Relaxed structures from a DFT study of P on Ga's site in GaN (P63mc)

They can include metastable forms and reference structures, such as a clean host or a free molecule. Learned potentials proposed many of the starting structures, and made any amorphous part.

A periodic cell (Ga77N78P, charge +2), relaxed in HSE06:
156
Lattice="11.1469 -2.7582 5.178 -1.5924 -8.2745 10.356 6.3697 -5.5163 -10.356" pbc="T T T"
N 7.958 -6.444 -8.405
Ga 6.367 -7.361 -7.768
N 12.739 -7.359 -5.823
N 6.381 -7.345 -5.792
N 9.542 -7.343 -5.792
N 4.795 -4.592 -5.792
Ga 6.375 -9.195 -5.181
Ga 4.771 -6.44 -5.183
Ga 7.961 -6.407 -5.215
Ga 11.155 -6.441 -5.187
N 6.391 -9.156 -3.223
N 9.534 -9.153 -3.225
N 12.735 -9.195 -3.227
N 15.924 -9.193 -3.218
N 4.778 -6.437 -3.228
N 11.149 -6.438 -3.23
N 3.233 -3.681 -3.222
N 7.962 -6.191 -3.148
N 6.582 -3.799 -3.148
Ga 4.782 -10.102 -2.588
Ga 7.964 -10.112 -2.584
Ga 11.139 -10.102 -2.59
Ga 14.33 -10.115 -2.591
Ga 12.752 -7.364 -2.588
Ga 15.926 -7.353 -2.59
Ga 6.338 -7.34 -2.568
Ga 9.588 -7.338 -2.57
Ga 4.778 -4.635 -2.567
P 7.962 -4.596 -2.59
N 7.963 -4.596 -0.892
N 6.371 -12.872 -0.633
N 4.777 -10.108 -0.637
N 7.962 -10.11 -0.634
N 11.145 -10.108 -0.637
N 14.333 -10.112 -0.637
N 3.184 -7.355 -0.635
N 12.747 -7.353 -0.634
N 6.37 -7.35 -0.636
N 9.56 -7.348 -0.639
N 4.782 -4.601 -0.637
N 11.143 -4.601 -0.64
N 3.188 -1.84 -0.633
Ga 4.774 -11.951 -0.009
Ga 7.965 -11.953 -0.005
Ga 14.332 -11.95 0
Ga 11.146 -11.949 0.003
Ga 6.368 -9.204 0.007
Ga 9.554 -9.202 0.006
Ga 12.74 -9.195 0
Ga 7.965 -6.466 -0.025
Ga 4.766 -6.442 0.014
Ga 11.162 -6.441 0.012
Ga 14.338 -6.432 0
Ga 3.176 -3.673 0.007
Ga 6.343 -3.661 -0.025
Ga 1.588 -0.923 -0.007
N 4.772 -11.948 1.949
N 7.967 -6.416 1.912
N 6.386 -3.687 1.912
N 9.545 -3.683 1.91
N 9.555 -14.713 1.961
N 7.965 -11.951 1.952
N 11.145 -11.951 1.958
N 14.335 -11.951 1.953
N 3.172 -9.196 1.959
N 6.367 -9.192 1.961
N 9.549 -9.19 1.957
N 12.742 -9.191 1.953
N 1.582 -6.442 1.955
N 4.773 -6.436 1.955
N 11.162 -6.436 1.953
N 3.186 -3.678 1.958
Ga 6.367 -12.873 2.546
Ga 9.554 -12.869 2.591
Ga 12.74 -12.868 2.593
Ga 4.769 -10.113 2.589
Ga 7.96 -10.115 2.59
Ga 11.146 -10.11 2.59
Ga 14.32 -10.121 2.592
Ga 3.178 -7.357 2.593
Ga 9.56 -7.35 2.583
Ga 12.756 -7.357 2.593
Ga 6.371 -7.348 2.579
Ga 1.59 -4.602 2.589
Ga 4.78 -4.597 2.582
Ga 7.966 -4.593 2.591
Ga 11.148 -4.596 2.583
Ga 3.181 -1.839 2.59
Ga 6.375 -1.841 2.58
N 14.331 -15.633 4.532
N 6.369 -12.872 4.508
N 12.732 -12.871 4.548
N 1.589 -10.114 4.541
N 11.144 -10.112 4.544
N 3.187 -7.36 4.546
N 6.373 -7.35 4.532
N 9.55 -7.358 4.536
N 12.743 -7.354 4.543
N 1.594 -4.598 4.543
N 4.777 -4.589 4.535
N 7.963 -4.595 4.534
N 11.141 -4.597 4.534
N 9.537 -12.868 4.565
N 4.78 -10.128 4.563
N 7.955 -10.129 4.564
Ga 4.804 -11.966 5.142
Ga 7.935 -11.967 5.141
Ga 12.741 -14.713 5.173
Ga 14.327 -11.954 5.181
Ga 11.142 -11.948 5.176
Ga 3.182 -9.197 5.175
Ga 6.368 -9.182 5.168
Ga 9.554 -9.196 5.173
Ga 12.736 -9.194 5.18
Ga 1.595 -6.437 5.178
Ga 4.777 -6.43 5.17
Ga 7.964 -6.433 5.176
Ga 11.144 -6.436 5.174
Ga 3.181 -3.677 5.172
Ga 6.37 -3.679 5.177
Ga 9.555 -3.676 5.18
N 12.738 -14.712 7.131
N 11.099 -11.956 7.133
N 3.209 -9.23 7.132
N 6.365 -9.187 7.125
N 9.526 -9.23 7.131
N 1.599 -6.436 7.133
N 4.77 -6.425 7.125
N 7.961 -6.438 7.128
N 11.139 -6.445 7.132
N 7.749 -12.073 7.207
Ga 9.554 -12.909 7.785
Ga 12.725 -12.873 7.765
Ga 1.598 -10.116 7.775
Ga 4.807 -10.091 7.787
Ga 7.927 -10.089 7.785
Ga 11.14 -10.116 7.773
Ga 0.004 -7.355 7.77
Ga 3.191 -7.361 7.766
Ga 9.547 -7.364 7.766
Ga 6.364 -7.333 7.767
N 4.783 -10.113 9.718
N 7.957 -10.111 9.715
N 11.146 -10.114 9.722
N 3.189 -7.358 9.718
N 6.369 -7.352 9.718
N 9.557 -7.353 9.72
Ga 7.991 -11.933 10.329
Ga 11.155 -11.947 10.36
Ga 3.176 -9.187 10.363
Ga 6.37 -9.178 10.368
Ga 9.565 -9.186 10.359
N 11.154 -11.956 12.309
N 6.372 -9.191 12.308
N 9.562 -9.186 12.308
Ga 7.965 -10.11 12.937

A periodic cell (Ga77N78P, charge +2), relaxed in DD-r2SCAN (18.4% exact exchange):
156
Lattice="11.0986 -2.7462 5.1569 -1.5855 -8.2385 10.3138 6.342 -5.4924 -10.3138" pbc="T T T"
N 7.924 -6.416 -8.37
Ga 6.339 -7.329 -7.735
N 6.353 -7.314 -5.768
N 9.501 -7.311 -5.768
N 12.684 -7.327 -5.799
N 4.774 -4.572 -5.768
Ga 6.348 -9.156 -5.159
Ga 4.75 -6.412 -5.162
Ga 7.926 -6.38 -5.192
Ga 11.107 -6.414 -5.165
N 12.68 -9.155 -3.213
N 15.855 -9.153 -3.204
N 6.363 -9.117 -3.21
N 9.493 -9.114 -3.212
N 4.758 -6.409 -3.214
N 11.1 -6.409 -3.217
N 3.219 -3.665 -3.209
N 7.928 -6.167 -3.135
N 6.551 -3.781 -3.136
Ga 4.762 -10.059 -2.577
Ga 7.93 -10.069 -2.572
Ga 11.091 -10.059 -2.578
Ga 14.268 -10.071 -2.579
Ga 6.311 -7.309 -2.557
Ga 9.545 -7.307 -2.559
Ga 12.697 -7.332 -2.576
Ga 15.857 -7.321 -2.578
Ga 4.757 -4.614 -2.557
P 7.928 -4.576 -2.578
N 7.929 -4.576 -0.885
N 6.343 -12.816 -0.63
N 4.757 -10.064 -0.634
N 7.928 -10.066 -0.631
N 11.096 -10.065 -0.635
N 14.271 -10.068 -0.634
N 3.171 -7.323 -0.632
N 6.343 -7.318 -0.634
N 9.518 -7.316 -0.636
N 12.692 -7.321 -0.632
N 4.762 -4.581 -0.635
N 11.095 -4.581 -0.637
N 3.174 -1.832 -0.63
Ga 4.753 -11.899 -0.008
Ga 7.931 -11.902 -0.004
Ga 11.097 -11.897 0.004
Ga 14.27 -11.899 0.001
Ga 6.34 -9.164 0.008
Ga 9.513 -9.162 0.007
Ga 12.685 -9.156 0.001
Ga 4.745 -6.414 0.014
Ga 7.93 -6.438 -0.023
Ga 11.113 -6.413 0.013
Ga 14.276 -6.405 0
Ga 3.163 -3.657 0.008
Ga 6.316 -3.646 -0.023
Ga 1.581 -0.919 -0.005
N 4.751 -11.897 1.942
N 7.931 -11.899 1.945
N 14.273 -11.9 1.945
N 12.687 -9.151 1.945
N 9.508 -9.15 1.949
N 1.576 -6.414 1.947
N 4.753 -6.408 1.947
N 7.933 -6.388 1.905
N 11.114 -6.408 1.946
N 3.173 -3.662 1.95
N 6.359 -3.671 1.905
N 9.503 -3.667 1.903
N 9.513 -14.649 1.954
N 11.097 -11.899 1.951
N 3.158 -9.156 1.951
N 6.339 -9.152 1.954
Ga 6.34 -12.817 2.538
Ga 9.513 -12.814 2.581
Ga 12.685 -12.812 2.584
Ga 4.749 -10.069 2.579
Ga 7.926 -10.071 2.581
Ga 11.098 -10.066 2.58
Ga 14.258 -10.077 2.582
Ga 3.164 -7.325 2.583
Ga 6.344 -7.316 2.57
Ga 9.519 -7.319 2.573
Ga 12.7 -7.325 2.583
Ga 1.583 -4.582 2.579
Ga 4.759 -4.577 2.573
Ga 7.932 -4.574 2.582
Ga 11.1 -4.577 2.573
Ga 3.167 -1.831 2.581
Ga 6.348 -1.833 2.571
N 14.269 -15.565 4.514
N 6.341 -12.816 4.491
N 9.496 -12.812 4.547
N 12.677 -12.815 4.529
N 1.582 -10.07 4.522
N 4.759 -10.084 4.545
N 7.921 -10.085 4.546
N 11.096 -10.068 4.525
N 3.173 -7.329 4.527
N 6.345 -7.319 4.514
N 9.509 -7.326 4.518
N 12.688 -7.322 4.525
N 1.587 -4.578 4.525
N 4.757 -4.569 4.517
N 7.929 -4.575 4.517
N 11.093 -4.577 4.516
Ga 4.782 -11.914 5.122
Ga 7.902 -11.915 5.121
Ga 6.34 -9.142 5.148
Ga 4.756 -6.403 5.15
Ga 12.686 -14.649 5.153
Ga 11.095 -11.896 5.155
Ga 14.265 -11.902 5.161
Ga 3.168 -9.157 5.154
Ga 9.513 -9.156 5.153
Ga 12.681 -9.154 5.159
Ga 1.588 -6.41 5.158
Ga 7.929 -6.406 5.156
Ga 11.096 -6.408 5.154
Ga 3.167 -3.662 5.152
Ga 6.343 -3.663 5.157
Ga 9.514 -3.66 5.161
N 12.683 -14.648 7.103
N 11.051 -11.904 7.104
N 3.195 -9.19 7.103
N 9.485 -9.19 7.102
N 6.337 -9.148 7.096
N 1.592 -6.409 7.104
N 4.749 -6.398 7.097
N 7.926 -6.411 7.099
N 11.091 -6.417 7.103
N 7.718 -12.019 7.177
Ga 12.669 -12.817 7.734
Ga 1.59 -10.072 7.744
Ga 11.092 -10.072 7.742
Ga 0.004 -7.323 7.739
Ga 3.177 -7.33 7.735
Ga 6.337 -7.302 7.736
Ga 9.505 -7.332 7.735
Ga 9.513 -12.852 7.754
Ga 4.785 -10.047 7.756
Ga 7.894 -10.046 7.753
N 4.762 -10.07 9.679
N 7.923 -10.068 9.676
N 11.097 -10.071 9.682
N 3.175 -7.327 9.679
N 6.341 -7.32 9.678
N 9.516 -7.321 9.68
Ga 7.956 -11.882 10.289
Ga 11.106 -11.896 10.318
Ga 3.163 -9.148 10.322
Ga 6.342 -9.138 10.326
Ga 9.523 -9.146 10.318
N 11.105 -11.904 12.259
N 6.344 -9.151 12.259
N 9.52 -9.147 12.258
Ga 7.931 -10.066 12.885

A periodic cell (Ga77N78P, charge +2), relaxed in r2SCAN:
156
Lattice="11.1433 -2.7573 5.1844 -1.5919 -8.2718 10.3687 6.3676 -5.5145 -10.3687" pbc="T T T"
N 7.955 -6.442 -8.416
Ga 6.365 -7.359 -7.776
N 12.735 -7.356 -5.831
N 6.379 -7.344 -5.8
N 9.54 -7.341 -5.8
N 4.793 -4.591 -5.8
Ga 6.373 -9.192 -5.185
Ga 4.77 -6.438 -5.188
Ga 7.958 -6.406 -5.219
Ga 11.151 -6.439 -5.191
N 6.389 -9.154 -3.228
N 9.531 -9.151 -3.23
N 12.731 -9.192 -3.232
N 15.919 -9.19 -3.223
N 4.776 -6.435 -3.232
N 11.145 -6.436 -3.235
N 7.96 -6.193 -3.154
N 6.576 -3.796 -3.154
N 3.231 -3.68 -3.227
Ga 4.781 -10.099 -2.589
Ga 7.962 -10.11 -2.585
Ga 11.136 -10.099 -2.591
Ga 14.325 -10.112 -2.592
Ga 12.748 -7.361 -2.589
Ga 15.921 -7.351 -2.591
Ga 6.336 -7.339 -2.569
Ga 9.584 -7.337 -2.572
Ga 4.776 -4.633 -2.569
P 7.96 -4.595 -2.592
N 7.961 -4.594 -0.89
N 6.369 -12.868 -0.635
N 4.776 -10.104 -0.638
N 7.96 -10.107 -0.635
N 11.141 -10.105 -0.639
N 14.328 -10.109 -0.638
N 3.183 -7.352 -0.636
N 12.743 -7.351 -0.636
N 6.368 -7.348 -0.637
N 9.557 -7.347 -0.64
N 4.78 -4.599 -0.638
N 11.14 -4.599 -0.641
N 3.187 -1.839 -0.634
Ga 4.772 -11.948 -0.008
Ga 7.963 -11.95 -0.003
Ga 11.142 -11.945 0.005
Ga 14.328 -11.947 0.002
Ga 6.366 -9.202 0.009
Ga 9.551 -9.2 0.008
Ga 12.736 -9.193 0.002
Ga 7.962 -6.465 -0.022
Ga 4.764 -6.441 0.015
Ga 11.158 -6.439 0.014
Ga 14.334 -6.43 0.001
Ga 3.175 -3.672 0.009
Ga 6.341 -3.66 -0.022
Ga 1.587 -0.923 -0.005
N 7.965 -6.414 1.915
N 6.384 -3.685 1.915
N 9.542 -3.682 1.913
N 9.551 -14.708 1.963
N 4.771 -11.945 1.95
N 7.962 -11.948 1.954
N 11.142 -11.947 1.96
N 14.33 -11.948 1.955
N 3.171 -9.193 1.961
N 6.365 -9.189 1.963
N 9.546 -9.187 1.959
N 12.738 -9.188 1.954
N 1.582 -6.44 1.956
N 4.772 -6.434 1.956
N 11.159 -6.435 1.955
N 3.185 -3.676 1.96
Ga 6.365 -12.869 2.552
Ga 9.551 -12.865 2.596
Ga 12.736 -12.863 2.598
Ga 4.768 -10.11 2.594
Ga 7.958 -10.112 2.595
Ga 11.143 -10.106 2.595
Ga 14.315 -10.117 2.597
Ga 3.177 -7.354 2.598
Ga 12.752 -7.355 2.598
Ga 6.369 -7.346 2.585
Ga 9.558 -7.348 2.588
Ga 1.589 -4.601 2.594
Ga 4.778 -4.595 2.587
Ga 7.964 -4.592 2.595
Ga 11.145 -4.595 2.588
Ga 3.18 -1.838 2.595
Ga 6.373 -1.84 2.585
N 14.327 -15.628 4.537
N 6.367 -12.868 4.513
N 1.589 -10.111 4.545
N 11.141 -10.109 4.548
N 9.547 -7.356 4.54
N 12.739 -7.352 4.548
N 6.371 -7.348 4.537
N 1.593 -4.597 4.548
N 4.776 -4.587 4.54
N 7.961 -4.594 4.539
N 11.138 -4.596 4.539
N 9.535 -12.864 4.57
N 12.728 -12.867 4.553
N 4.779 -10.124 4.568
N 7.953 -10.125 4.569
N 3.186 -7.358 4.551
Ga 4.801 -11.962 5.15
Ga 7.934 -11.963 5.149
Ga 12.737 -14.708 5.181
Ga 11.139 -11.944 5.184
Ga 14.323 -11.95 5.189
Ga 3.181 -9.194 5.183
Ga 6.366 -9.179 5.177
Ga 9.551 -9.193 5.181
Ga 12.732 -9.191 5.188
Ga 1.595 -6.435 5.187
Ga 4.775 -6.429 5.178
Ga 7.961 -6.431 5.184
Ga 11.14 -6.434 5.182
Ga 3.18 -3.676 5.18
Ga 6.368 -3.678 5.185
Ga 9.552 -3.675 5.188
N 12.734 -14.707 7.139
N 11.096 -11.952 7.141
N 3.207 -9.226 7.14
N 6.363 -9.184 7.133
N 9.524 -9.227 7.139
N 1.599 -6.435 7.141
N 4.768 -6.423 7.133
N 7.958 -6.436 7.136
N 11.136 -6.443 7.14
N 7.75 -12.067 7.214
Ga 9.552 -12.904 7.796
Ga 12.72 -12.869 7.776
Ga 1.597 -10.112 7.786
Ga 4.805 -10.087 7.798
Ga 7.926 -10.085 7.796
Ga 11.136 -10.112 7.784
Ga 0.005 -7.352 7.781
Ga 3.19 -7.359 7.777
Ga 9.543 -7.362 7.777
Ga 6.362 -7.331 7.778
N 4.781 -10.109 9.73
N 7.955 -10.107 9.727
N 11.142 -10.111 9.733
N 3.188 -7.356 9.729
N 9.554 -7.35 9.731
N 6.367 -7.349 9.729
Ga 7.988 -11.93 10.345
Ga 11.152 -11.943 10.374
Ga 3.175 -9.185 10.378
Ga 6.368 -9.175 10.382
Ga 9.562 -9.183 10.374
N 11.15 -11.952 12.324
N 6.37 -9.188 12.323
N 9.559 -9.183 12.323
Ga 7.963 -10.106 12.954
